Relaxed structures from a DFT study of interstitial H in amorphous In-Ga oxide (In:Ga = 3:1)

They can include metastable forms and reference structures, such as a clean host or a free molecule. Learned potentials proposed many of the starting structures, and made any amorphous part.

A periodic cell (Ga18HIn54O108, charge +1), relaxed in HSE06:
181
Lattice="13.2457 0 0 0 13.2457 0 0 0 13.2457" pbc="T T T"
O 5.545 11.841 0.022
O 10.016 4.95 0.061
In 3.624 8.264 0.052
O 1.867 11.379 0.31
In 13.069 11.36 0.274
O 6.506 1.195 0.38
Ga 7.178 8.42 0.382
O 3.498 0.268 0.498
In 12.043 4.984 0.636
In 12.884 1.743 0.734
O 11.451 10.076 0.709
O 3.426 6.171 0.904
O 6.509 3.789 0.982
O 3.672 3.316 1.075
In 8.116 5.177 1.057
O 11.827 13.201 1.118
In 9.701 0.387 1.216
O 9.059 2.395 1.428
O 0.974 5.069 1.476
In 12.209 8.262 1.698
In 5.27 13.147 1.667
In 9.309 10.144 1.805
O 8.542 12.085 1.846
O 1.005 8.504 1.926
O 1.173 1.247 2.016
Ga 7.23 2.308 1.958
In 4.802 4.95 2.046
O 3.913 8.826 2.005
In 2.127 12.594 1.976
O 12.151 3.358 2.097
O 7.384 9.045 2.076
O 11.737 6.298 2.238
O 6.601 6.018 2.427
In 2.028 6.799 2.523
O 0.286 11.548 2.518
In 2.929 2.309 2.679
O 10.312 8.497 2.774
O 9.359 4.978 2.904
O 6.64 0.868 3.035
O 5.611 11.543 2.973
Ga 4.434 10.164 3.077
O 3.596 0.436 3.194
In 10.296 3.012 3.19
Ga 0.242 4.328 3.189
In 11.957 12.691 3.243
Ga 10.267 6.6 3.347
O 10.323 0.86 3.395
O 10.62 11.115 3.497
O 2.888 11.155 3.529
O 3.623 5.981 3.623
O 7.297 3.26 3.687
O 4.463 3.439 3.663
In 1.096 9.945 3.684
In 7.485 12.169 3.683
O 1.696 3.304 3.969
O 0.786 5.902 4.006
In 6.978 8.424 3.96
O 12.614 8.763 4.091
In 7.535 5.266 4.156
O 8.637 7.159 4.301
Ga 10.982 9.531 4.291
O 7.861 10.258 4.544
O 12.476 3.495 4.585
In 5.771 2.198 4.72
O 5.077 9.292 4.655
O 2.045 8.449 4.86
O 12.505 0.453 5.002
O 11.079 6.381 5.101
In 3.938 7.476 5.066
In 3.402 12.665 5.066
In 3.126 4.395 5.165
O 6.053 6.809 5.194
O 9.98 2.973 5.277
In 0.579 2.12 5.408
In 0.128 7.175 5.432
O 5.299 0.259 5.462
O 0.834 11.009 5.631
O 8.423 12.797 5.552
In 10.286 0.727 5.671
O 10.254 9.258 5.925
In 11.481 4.509 5.984
O 2.061 0.719 6.064
O 8.168 5.307 6.233
In 9.498 7.306 6.236
O 2.891 6.078 6.303
O 4.447 3.181 6.354
In 8.712 10.7 6.36
O 6.896 2.362 6.588
O 3.432 11.234 6.638
In 0.002 12.562 6.686
In 6.799 0.152 6.831
O 1.686 3.432 6.756
In 1.929 9.589 6.768
In 5.145 10.031 6.792
Ga 6.79 6.439 6.872
O 11.12 12.292 6.855
In 8.751 3.324 7.018
O 12.986 5.628 7.031
O 0.236 8.435 7.039
O 3.877 8.434 7.076
O 7.707 7.971 7.339
O 6.753 11.168 7.251
O 12.789 1.683 7.37
O 9.625 1.46 7.555
In 3.109 1.992 7.59
Ga 5.867 3.612 7.717
O 10.613 4.129 7.816
O 5.543 5.505 7.789
H 0.256 1.922 7.981
Ga 1.031 4.648 8.001
In 3.738 6.552 8.13
O 10.352 7.35 8.159
O 9.325 10.418 8.326
O 4.195 0.379 8.403
In 11.979 8.652 8.363
Ga 10.684 11.634 8.528
O 0.941 12.502 8.565
O 7.563 3.9 8.668
In 3.075 11.944 8.698
O 6.98 0.137 8.828
In 11.179 2.192 8.8
O 4.838 2.803 8.979
O 2.484 5.188 9.025
In 11.52 5.658 9.024
O 4.703 10.477 9.008
O 12.118 10.565 9.007
O 2.098 9.847 9.066
O 13.007 4.192 9.303
In 8.643 8.39 9.254
O 2.055 2.251 9.458
In 6.488 11.434 9.542
O 12.668 7.258 9.722
O 10.376 13.047 9.678
O 4.363 7.572 9.849
Ga 5.171 1.113 9.907
In 8.521 0.865 10.021
Ga 3.676 9.265 10.008
Ga 8.325 4.712 10.118
O 7.704 6.577 10.146
O 9.617 2.603 10.189
In 0.568 10.901 10.216
O 12.444 1.672 10.311
In 3.503 3.84 10.299
O 7.467 9.771 10.333
In 0.982 0.642 10.358
O 10.087 5.299 10.485
O 2.274 12.221 10.712
O 5.116 12.659 10.812
O 10.01 8.518 10.916
O 6.761 1.493 11.002
In 5.863 6.707 11.073
In 0.177 3.459 11.202
O 5.134 4.809 11.3
O 7.831 12.298 11.265
O 4.326 2.128 11.415
Ga 11.035 12.871 11.409
In 0.141 7.456 11.608
Ga 8.57 10.616 11.577
O 12.809 12.385 11.599
O 13.056 9.603 11.687
O 10.358 11.105 11.651
O 7.965 4.047 11.838
O 3.547 9.735 11.762
O 2.191 4.02 11.942
In 9.817 6.712 12.002
Ga 11.191 9.456 12.093
In 9.86 3.044 12.229
In 6.114 3.11 12.232
O 13.244 5.418 12.215
Ga 6.422 13.128 12.205
O 0.995 1.631 12.316
O 2.024 7.217 12.341
In 3.615 11.785 12.321
O 9.968 0.803 12.398
O 11.916 3.091 12.702
O 5.652 7.947 12.719
In 2.906 2.088 12.876
O 11.598 7.644 12.875
Ga 1.956 5.465 13.085
O 8.481 9.688 13.129
O 8.148 6.909 13.202

A periodic cell (Ga18HIn54O108, charge +1), relaxed in r2SCAN:
181
Lattice="13.2457 0 0 0 13.2457 0 0 0 13.2457" pbc="T T T"
O 5.658 11.818 0.034
O 10.022 4.95 0.096
In 3.625 8.278 0.091
In 13.087 11.326 0.263
O 1.897 11.354 0.292
O 6.553 1.203 0.398
Ga 7.174 8.431 0.414
O 3.561 0.218 0.496
In 12.842 1.704 0.636
In 12.058 4.991 0.581
O 11.431 10.05 0.744
O 3.453 6.194 0.937
O 6.496 3.803 1.024
O 3.705 3.297 1.101
In 8.116 5.179 1.097
O 11.845 13.136 1.083
In 9.698 0.408 1.278
O 9.059 2.44 1.438
O 0.992 5.111 1.483
In 12.215 8.211 1.729
In 5.326 13.13 1.679
O 1.248 1.256 1.812
In 9.333 10.133 1.829
O 12.178 3.314 1.933
O 1.022 8.5 1.892
O 8.542 12.079 1.866
Ga 7.236 2.323 1.999
In 2.155 12.571 1.971
In 4.814 4.94 2.08
O 3.915 8.81 2.064
O 7.39 9.073 2.1
O 11.797 6.208 2.305
O 6.602 6.069 2.46
O 0.304 11.516 2.502
In 2.06 6.833 2.586
In 2.88 2.319 2.703
O 10.313 8.426 2.792
O 9.35 4.955 2.939
O 5.632 11.54 3.017
O 6.661 0.864 3.069
Ga 0.187 4.362 3.125
Ga 4.452 10.164 3.12
O 3.583 0.447 3.228
In 10.374 3.03 3.208
In 11.942 12.635 3.224
O 10.386 0.876 3.367
Ga 10.296 6.538 3.397
O 10.61 11.052 3.519
O 2.898 11.151 3.544
O 7.2 3.281 3.705
O 4.379 3.442 3.708
O 3.638 5.955 3.659
In 1.113 9.911 3.667
In 7.527 12.163 3.727
O 1.571 3.249 3.983
In 6.986 8.403 3.972
O 0.854 5.835 4.063
O 12.621 8.7 4.072
In 7.512 5.264 4.194
O 8.646 7.143 4.332
Ga 10.985 9.465 4.314
O 12.285 3.541 4.39
O 7.901 10.233 4.579
In 5.682 2.181 4.729
O 5.1 9.286 4.687
O 2.071 8.399 4.812
O 12.591 0.349 4.949
In 3.952 7.443 5.102
In 3.388 12.669 5.096
In 2.999 4.396 5.181
O 11.082 6.297 5.152
O 6.037 6.793 5.221
O 9.822 2.942 5.292
In 0.427 2.13 5.428
In 0.047 7.085 5.443
O 5.3 0.236 5.508
O 0.838 10.904 5.622
O 8.519 12.806 5.568
In 10.42 0.855 5.807
O 10.324 9.216 5.994
O 1.952 0.676 6.12
In 11.473 4.3 6.089
O 8.115 5.345 6.287
In 9.491 7.239 6.268
O 4.323 3.183 6.396
O 2.794 6.079 6.354
In 8.763 10.699 6.39
O 6.791 2.405 6.577
O 3.441 11.189 6.628
In 0.088 12.497 6.649
In 6.899 0.193 6.811
O 1.569 3.404 6.78
In 1.954 9.498 6.754
In 5.199 10.016 6.795
O 12.056 2.164 6.86
Ga 6.74 6.475 6.924
O 11.196 12.382 6.934
In 8.623 3.364 7.014
O 0.235 8.374 7.03
O 12.914 5.59 7.067
O 3.904 8.405 7.093
O 7.664 8.018 7.347
O 6.798 11.188 7.277
In 3.001 1.989 7.635
O 9.314 1.421 7.69
Ga 5.774 3.612 7.727
O 5.497 5.504 7.815
O 10.402 4.264 7.878
Ga 0.993 4.661 8.019
In 3.685 6.539 8.173
O 10.299 7.375 8.201
In 11.926 8.695 8.286
O 9.358 10.473 8.376
O 4.062 0.39 8.478
Ga 10.721 11.698 8.583
O 0.964 12.479 8.571
In 11.021 2.291 8.7
O 7.48 3.844 8.738
In 3.082 11.869 8.675
O 6.814 0.193 8.83
O 4.796 2.785 9.008
In 11.484 5.712 9.05
O 4.721 10.436 9.006
O 12.128 10.576 9.015
H 0.084 2.146 9.126
O 2.43 5.17 9.084
O 2.101 9.777 9.071
O 12.957 4.226 9.331
In 8.623 8.387 9.273
In 6.495 11.432 9.539
O 2.02 2.31 9.558
O 12.72 1.686 9.738
O 12.642 7.335 9.719
O 10.412 13.121 9.727
In 8.488 0.929 9.868
Ga 5.171 1.091 9.905
O 4.367 7.537 9.884
Ga 3.692 9.233 10.026
Ga 8.322 4.685 10.132
O 7.71 6.562 10.149
O 9.646 2.619 10.237
In 0.57 10.855 10.219
In 1.12 0.543 10.419
In 3.531 3.841 10.35
O 7.43 9.737 10.357
O 10.079 5.289 10.524
O 2.312 12.104 10.73
O 5.131 12.641 10.84
O 6.787 1.492 11.017
O 9.993 8.519 10.95
In 5.886 6.704 11.123
In 0.297 3.541 11.189
O 7.867 12.291 11.202
O 5.144 4.806 11.356
O 4.321 2.094 11.453
Ga 10.962 12.814 11.479
In 0.159 7.484 11.601
Ga 8.548 10.594 11.582
O 12.795 12.454 11.564
O 10.349 11.071 11.662
O 13.046 9.637 11.761
O 3.58 9.718 11.775
O 7.955 4.058 11.875
O 2.243 4.033 12.019
In 9.786 6.703 12.018
Ga 11.166 9.422 12.145
O 0.984 1.652 12.22
O 0.039 5.448 12.2
Ga 6.488 13.134 12.199
In 9.825 3.034 12.291
In 6.11 3.085 12.276
O 2.052 7.234 12.332
In 3.7 11.754 12.337
O 9.983 0.807 12.465
O 11.934 3.057 12.513
O 5.651 7.97 12.751
In 2.894 2.053 12.935
O 11.605 7.604 12.905
Ga 1.998 5.502 13.122
O 8.496 9.675 13.142
O 8.114 6.902 13.213

A periodic cell (Ga18HIn54O108, charge +1), relaxed in HSE06:
181
Lattice="13.2457 0 0 0 13.2457 0 0 0 13.2457" pbc="T T T"
O 8.163 6.892 0
O 5.626 11.827 0.023
O 10.026 4.919 0.079
In 3.643 8.268 0.092
In 13.073 11.347 0.272
O 1.871 11.391 0.288
O 6.545 1.193 0.381
Ga 7.188 8.404 0.417
O 3.553 0.223 0.5
In 12.854 1.71 0.64
In 12.048 4.976 0.607
O 11.448 10.052 0.727
O 6.51 3.785 0.999
O 3.45 6.194 0.951
O 3.685 3.299 1.12
In 8.122 5.157 1.094
O 11.859 13.157 1.111
In 9.719 0.41 1.295
O 9.059 2.411 1.49
O 0.998 5.103 1.51
In 12.208 8.219 1.724
In 5.318 13.133 1.663
O 1.256 1.268 1.803
In 9.323 10.132 1.824
O 12.18 3.311 1.947
O 1.003 8.484 1.928
O 8.566 12.085 1.882
Ga 7.232 2.318 2.001
O 3.918 8.852 2.034
In 2.146 12.579 1.975
In 4.805 4.932 2.086
O 7.405 9.04 2.104
O 11.775 6.23 2.282
O 6.599 6.021 2.447
O 0.31 11.519 2.514
In 2.041 6.816 2.596
In 2.874 2.318 2.716
O 10.317 8.437 2.781
O 9.356 4.952 2.93
O 5.627 11.551 2.998
O 6.637 0.866 3.057
Ga 0.201 4.352 3.145
Ga 4.442 10.179 3.118
O 3.556 0.448 3.231
In 10.38 3.022 3.219
In 11.955 12.635 3.24
O 10.41 0.873 3.404
Ga 10.29 6.544 3.393
O 10.629 11.053 3.49
O 2.89 11.161 3.553
O 7.18 3.287 3.704
O 4.372 3.439 3.718
O 3.628 5.961 3.658
In 1.108 9.911 3.68
In 7.512 12.174 3.713
O 1.581 3.251 4.003
In 6.995 8.421 3.986
O 0.828 5.847 4.071
O 12.614 8.709 4.096
In 7.525 5.265 4.177
O 8.648 7.143 4.329
Ga 10.977 9.474 4.301
O 12.293 3.536 4.4
O 7.877 10.254 4.564
In 5.685 2.194 4.738
O 5.093 9.294 4.68
O 2.079 8.413 4.817
O 12.63 0.346 4.948
In 3.953 7.451 5.092
In 3.383 12.685 5.096
In 3.018 4.39 5.19
O 11.078 6.293 5.151
O 6.048 6.824 5.212
O 9.83 2.944 5.293
In 0.436 2.131 5.444
In 0.014 7.087 5.443
O 5.288 0.258 5.51
O 0.823 10.889 5.643
O 8.494 12.799 5.564
In 10.425 0.857 5.799
O 10.268 9.228 5.949
O 1.961 0.682 6.13
In 11.479 4.293 6.091
O 8.118 5.328 6.256
O 2.845 6.073 6.34
In 9.508 7.254 6.264
O 4.328 3.179 6.404
In 8.723 10.693 6.377
O 6.795 2.404 6.584
O 3.418 11.208 6.63
In 0.099 12.497 6.648
In 6.887 0.189 6.801
O 12.057 2.164 6.849
O 1.577 3.403 6.79
In 1.945 9.492 6.75
In 5.155 10.035 6.784
Ga 6.76 6.463 6.9
O 11.221 12.412 6.938
In 8.629 3.361 7.01
O 0.246 8.347 7.04
O 12.915 5.572 7.072
O 3.89 8.417 7.088
O 6.765 11.17 7.261
O 7.709 7.976 7.357
In 3.008 1.993 7.639
O 9.321 1.422 7.669
Ga 5.781 3.613 7.733
O 5.511 5.508 7.796
O 10.419 4.241 7.876
Ga 0.999 4.655 8.032
In 3.704 6.538 8.158
O 10.34 7.384 8.192
In 11.99 8.655 8.35
O 9.348 10.48 8.339
O 4.049 0.395 8.49
Ga 10.721 11.68 8.556
O 0.954 12.485 8.575
In 11.022 2.254 8.678
O 7.495 3.872 8.722
In 3.065 11.88 8.677
O 6.83 0.165 8.813
O 4.802 2.788 9.013
In 11.479 5.685 9.048
O 4.699 10.453 9.009
O 12.122 10.557 9.012
O 2.46 5.166 9.063
O 2.086 9.797 9.076
H 0.088 2.19 9.157
In 8.643 8.388 9.27
O 12.984 4.24 9.362
In 6.48 11.429 9.533
O 2.029 2.309 9.554
O 12.722 1.7 9.735
O 10.394 13.086 9.719
O 12.653 7.28 9.754
In 8.481 0.91 9.857
Ga 5.159 1.092 9.91
O 4.346 7.551 9.871
Ga 3.673 9.248 10.026
Ga 8.288 4.731 10.128
O 9.675 2.558 10.225
O 7.681 6.584 10.155
In 0.556 10.879 10.219
O 7.452 9.755 10.328
In 1.117 0.562 10.416
In 3.531 3.84 10.35
O 10.055 5.303 10.508
O 2.297 12.121 10.731
O 5.124 12.643 10.834
O 6.778 1.485 10.991
O 9.992 8.503 10.953
In 5.851 6.708 11.099
In 0.304 3.561 11.217
O 7.853 12.292 11.209
O 5.159 4.801 11.328
O 4.324 2.108 11.463
Ga 10.944 12.806 11.472
In 0.164 7.479 11.627
Ga 8.535 10.599 11.586
O 12.778 12.452 11.57
O 13.042 9.626 11.725
O 10.334 11.064 11.669
O 7.971 4.03 11.845
O 3.589 9.717 11.782
O 2.249 4.049 12.018
In 9.808 6.695 12.028
Ga 11.173 9.425 12.13
O 0.997 1.668 12.218
In 9.85 3.029 12.242
Ga 6.472 13.132 12.191
In 6.128 3.079 12.255
O 0.042 5.449 12.251
In 3.68 11.755 12.337
O 2.047 7.238 12.362
O 10.007 0.807 12.486
O 11.948 3.055 12.524
O 5.666 7.937 12.751
In 2.904 2.059 12.942
O 11.607 7.614 12.899
Ga 1.996 5.502 13.143
O 8.473 9.683 13.146

A periodic cell (Ga18HIn54O108, charge +1), relaxed in r2SCAN:
181
Lattice="13.2457 0 0 0 13.2457 0 0 0 13.2457" pbc="T T T"
Ga 2.282 5.316 0.048
O 5.566 11.845 0.022
O 9.987 4.961 0.106
In 3.589 8.292 0.078
In 13.078 11.331 0.263
O 1.892 11.377 0.298
O 6.504 1.216 0.397
Ga 7.17 8.434 0.395
O 3.512 0.297 0.526
In 12.052 4.985 0.552
In 12.845 1.687 0.694
O 11.432 10.053 0.71
O 3.423 3.502 1.032
O 6.447 3.808 1.017
In 8.1 5.187 1.077
O 3.582 6.231 1.05
O 11.808 13.119 1.058
In 9.676 0.407 1.245
O 9.044 2.443 1.4
O 0.966 5.186 1.409
In 12.228 8.206 1.709
In 5.294 13.142 1.69
In 9.344 10.137 1.791
O 8.522 12.073 1.838
O 1.029 8.536 1.893
O 1.137 1.19 1.99
Ga 7.231 2.318 1.975
O 12.214 3.354 1.975
In 2.141 12.572 1.993
O 3.867 8.806 2.075
O 7.407 9.054 2.084
In 4.873 4.934 2.152
O 11.813 6.199 2.301
O 6.65 6.074 2.485
O 0.287 11.502 2.489
In 2.832 2.319 2.638
In 2.101 6.899 2.607
O 10.318 8.422 2.76
O 9.366 4.946 2.929
O 5.628 11.529 2.991
O 6.671 0.861 3.056
Ga 0.182 4.416 3.114
Ga 4.441 10.162 3.116
O 3.604 0.478 3.22
In 10.399 3.04 3.205
In 11.937 12.647 3.193
O 10.38 0.894 3.33
Ga 10.31 6.535 3.383
O 10.596 11.064 3.479
O 2.9 11.17 3.548
O 4.386 3.392 3.619
O 7.191 3.289 3.677
In 1.112 9.926 3.667
In 7.522 12.154 3.712
O 3.65 5.949 3.751
O 1.584 3.296 3.943
O 0.868 5.887 4.03
In 7.002 8.389 3.962
O 12.612 8.724 4.05
In 7.578 5.247 4.209
O 8.671 7.141 4.335
Ga 10.967 9.479 4.277
O 12.317 3.563 4.42
O 7.882 10.228 4.572
In 5.696 2.166 4.708
O 5.101 9.29 4.681
O 2.093 8.403 4.807
O 12.569 0.36 4.923
O 11.098 6.283 5.133
In 3.967 7.463 5.134
In 3.414 12.696 5.094
In 3.021 4.384 5.152
O 6.057 6.8 5.228
O 9.854 2.94 5.3
In 0.444 2.14 5.393
In 13.235 7.121 5.399
O 5.35 0.214 5.492
O 8.536 12.79 5.541
O 0.834 10.919 5.603
In 10.429 0.839 5.782
O 10.317 9.226 5.952
O 1.961 0.697 6.085
In 11.511 4.269 6.132
O 4.353 3.183 6.343
O 8.18 5.331 6.293
In 9.546 7.248 6.268
In 8.763 10.685 6.379
O 2.644 6.008 6.499
O 6.825 2.414 6.552
O 3.428 11.204 6.625
In 0.078 12.52 6.616
O 1.609 3.436 6.718
In 6.953 0.214 6.813
In 1.944 9.527 6.754
In 5.194 10.058 6.777
O 12.112 2.103 6.894
Ga 6.806 6.468 6.914
O 11.198 12.362 6.926
O 12.931 5.646 7.016
O 0.242 8.393 7.003
In 8.68 3.342 7.052
O 3.924 8.401 7.076
O 7.722 8.01 7.338
O 6.812 11.191 7.277
In 2.992 2.01 7.622
O 9.309 1.368 7.652
Ga 5.797 3.606 7.696
Ga 1.293 4.995 7.708
O 5.522 5.502 7.748
O 10.505 4.167 7.941
In 3.806 6.599 8.22
O 10.363 7.341 8.203
O 4.1 0.402 8.405
In 12.002 8.642 8.357
O 9.368 10.44 8.363
O 0.922 12.523 8.537
Ga 10.739 11.645 8.566
In 11.036 2.049 8.741
O 7.482 3.857 8.71
In 3.059 11.925 8.682
O 6.825 0.193 8.834
H 13.183 3.356 8.803
O 4.803 2.814 8.989
O 4.71 10.471 8.992
O 12.152 10.549 9.033
O 2.515 5.273 9.094
In 11.546 5.652 9.075
O 2.11 9.819 9.055
O 0.013 4.254 9.172
In 8.66 8.368 9.268
O 2.083 2.291 9.542
In 6.492 11.43 9.531
O 12.763 7.24 9.691
O 10.419 13.098 9.691
In 8.466 0.885 9.944
Ga 5.157 1.107 9.87
O 4.454 7.612 9.914
Ga 3.701 9.275 10.028
O 12.53 1.845 10.099
Ga 8.347 4.657 10.111
O 7.715 6.542 10.107
O 9.572 2.61 10.213
In 0.96 0.649 10.297
In 3.484 3.859 10.323
O 7.453 9.733 10.338
In 0.586 10.871 10.254
O 10.092 5.261 10.506
O 2.253 12.213 10.703
O 5.088 12.661 10.816
O 10.052 8.467 10.922
O 6.748 1.49 11.023
In 0.167 3.47 11.216
In 5.945 6.711 11.173
O 7.821 12.282 11.216
O 4.322 2.139 11.436
O 5.082 4.85 11.392
Ga 10.976 12.815 11.46
In 0.197 7.364 11.633
Ga 8.554 10.598 11.568
O 10.354 11.05 11.608
O 12.783 12.404 11.568
O 13.086 9.557 11.732
O 3.468 9.742 11.77
O 7.938 4.068 11.865
O 12.857 5.373 11.919
O 2.13 4.054 11.957
In 9.818 6.673 12.017
Ga 11.206 9.404 12.11
In 6.094 3.118 12.245
Ga 6.426 13.145 12.195
O 0.961 1.606 12.275
In 9.799 3.013 12.279
In 3.622 11.81 12.311
O 9.907 0.759 12.411
O 2.051 7.056 12.455
O 11.854 3.002 12.654
O 5.621 8.038 12.743
In 2.868 2.073 12.857
O 11.615 7.603 12.925
O 8.034 6.876 13.109
O 8.499 9.662 13.117

A periodic cell (Ga18HIn54O108, charge +1), relaxed in HSE06:
181
Lattice="13.2457 0 0 0 13.2457 0 0 0 13.2457" pbc="T T T"
O 5.572 11.844 0.003
O 10.008 4.937 0.067
In 3.628 8.279 0.088
O 1.857 11.39 0.286
In 13.059 11.364 0.27
O 6.53 1.192 0.38
Ga 7.18 8.41 0.406
O 3.516 0.248 0.513
In 12.034 4.974 0.602
In 12.867 1.707 0.683
O 11.442 10.054 0.695
O 6.498 3.785 0.984
O 3.456 6.182 0.992
O 3.631 3.312 1.105
In 8.115 5.16 1.072
O 11.834 13.155 1.095
In 9.704 0.409 1.271
O 9.057 2.411 1.466
O 0.983 5.115 1.487
In 12.204 8.225 1.697
In 5.297 13.138 1.658
In 9.318 10.139 1.8
O 1.18 1.214 1.938
O 1.001 8.483 1.933
O 8.549 12.085 1.859
Ga 7.23 2.309 1.976
O 12.186 3.333 1.987
O 3.902 8.834 2.044
In 2.133 12.567 1.983
In 4.812 4.906 2.088
O 7.403 9.038 2.092
O 11.767 6.244 2.265
O 6.595 6.011 2.448
O 0.29 11.499 2.501
In 2.034 6.807 2.591
In 2.86 2.296 2.694
O 10.309 8.444 2.758
O 9.358 4.95 2.913
O 6.638 0.862 3.046
O 5.625 11.543 2.973
Ga 0.201 4.348 3.149
Ga 4.436 10.18 3.105
O 3.578 0.442 3.223
In 10.377 3.022 3.216
In 11.952 12.643 3.219
O 10.399 0.878 3.389
Ga 10.287 6.547 3.376
O 10.614 11.066 3.46
O 2.884 11.159 3.55
O 7.191 3.279 3.68
O 4.382 3.425 3.686
O 3.61 5.958 3.736
In 1.104 9.909 3.674
In 7.505 12.173 3.7
O 1.598 3.267 3.982
In 6.995 8.421 3.977
O 0.808 5.861 4.053
O 12.598 8.727 4.08
In 7.547 5.251 4.166
O 8.645 7.141 4.317
Ga 10.958 9.489 4.273
O 12.322 3.517 4.43
O 7.864 10.253 4.554
In 5.703 2.187 4.72
O 5.085 9.306 4.674
O 2.07 8.407 4.836
O 12.618 0.344 4.929
O 11.075 6.28 5.13
In 3.946 7.482 5.092
In 3.399 12.694 5.095
In 3.036 4.382 5.172
O 6.037 6.832 5.208
O 9.853 2.945 5.295
In 0.453 2.123 5.434
In 13.214 7.118 5.407
O 5.315 0.248 5.497
O 8.499 12.79 5.545
O 0.813 10.892 5.627
In 10.432 0.847 5.78
O 10.256 9.235 5.92
O 1.975 0.691 6.109
In 11.507 4.259 6.109
O 8.151 5.315 6.24
In 9.531 7.257 6.248
O 4.352 3.194 6.383
In 8.721 10.694 6.364
O 2.631 5.987 6.502
O 6.824 2.41 6.567
O 3.399 11.209 6.63
In 0.082 12.503 6.62
O 1.608 3.417 6.744
In 6.913 0.202 6.798
In 1.923 9.511 6.76
In 5.145 10.057 6.776
O 12.09 2.095 6.878
Ga 6.798 6.456 6.872
O 11.209 12.387 6.922
In 8.677 3.344 7.034
O 12.92 5.615 7.028
O 0.236 8.357 7.032
O 3.903 8.39 7.055
O 7.735 7.966 7.346
O 6.77 11.166 7.255
O 9.325 1.385 7.645
In 3.01 2.012 7.632
Ga 5.806 3.612 7.71
Ga 1.296 4.974 7.72
O 5.527 5.511 7.743
O 10.503 4.165 7.91
In 3.801 6.588 8.195
O 10.37 7.367 8.177
O 9.351 10.461 8.329
O 4.086 0.401 8.429
In 12.018 8.636 8.389
Ga 10.727 11.65 8.542
O 0.911 12.533 8.546
In 11.055 2.039 8.728
O 7.512 3.905 8.692
In 3.045 11.928 8.684
O 6.842 0.16 8.808
H 13.154 3.395 8.94
O 4.832 2.804 9.002
In 11.518 5.654 9.003
O 4.688 10.475 8.988
O 12.137 10.55 9.016
O 2.542 5.251 9.088
O 2.092 9.831 9.069
O 0.008 4.313 9.248
In 8.659 8.384 9.255
In 6.473 11.429 9.519
O 2.117 2.304 9.552
O 12.706 7.21 9.726
O 10.418 13.094 9.685
In 8.462 0.889 9.895
Ga 5.147 1.103 9.888
O 4.435 7.618 9.885
O 12.591 1.911 10.05
Ga 3.684 9.283 10.033
Ga 8.353 4.685 10.114
O 9.608 2.573 10.196
O 7.743 6.567 10.168
In 0.56 10.92 10.239
In 0.984 0.679 10.297
In 3.525 3.85 10.333
O 7.455 9.752 10.312
O 10.121 5.273 10.496
O 2.244 12.223 10.702
O 5.096 12.652 10.809
O 10.022 8.486 10.92
O 6.76 1.48 10.994
In 5.912 6.71 11.12
In 0.251 3.494 11.249
O 7.829 12.29 11.204
O 5.154 4.824 11.329
O 4.345 2.126 11.451
Ga 10.953 12.816 11.456
In 0.162 7.443 11.624
Ga 8.531 10.602 11.569
O 10.328 11.062 11.622
O 12.762 12.426 11.575
O 13.049 9.59 11.684
O 7.977 4.036 11.839
O 3.539 9.744 11.783
O 2.227 4.04 12
In 9.801 6.685 12
Ga 11.184 9.426 12.098
In 9.852 3.015 12.227
In 6.129 3.098 12.232
O 13.234 5.408 12.195
Ga 6.437 13.136 12.181
O 0.996 1.633 12.272
In 3.621 11.802 12.311
O 9.966 0.789 12.45
O 2.04 7.205 12.391
O 11.911 3.059 12.628
O 5.648 7.961 12.748
In 2.908 2.065 12.893
O 11.606 7.61 12.884
O 8.469 9.681 13.126
Ga 2.021 5.466 13.155
O 8.124 6.888 13.198
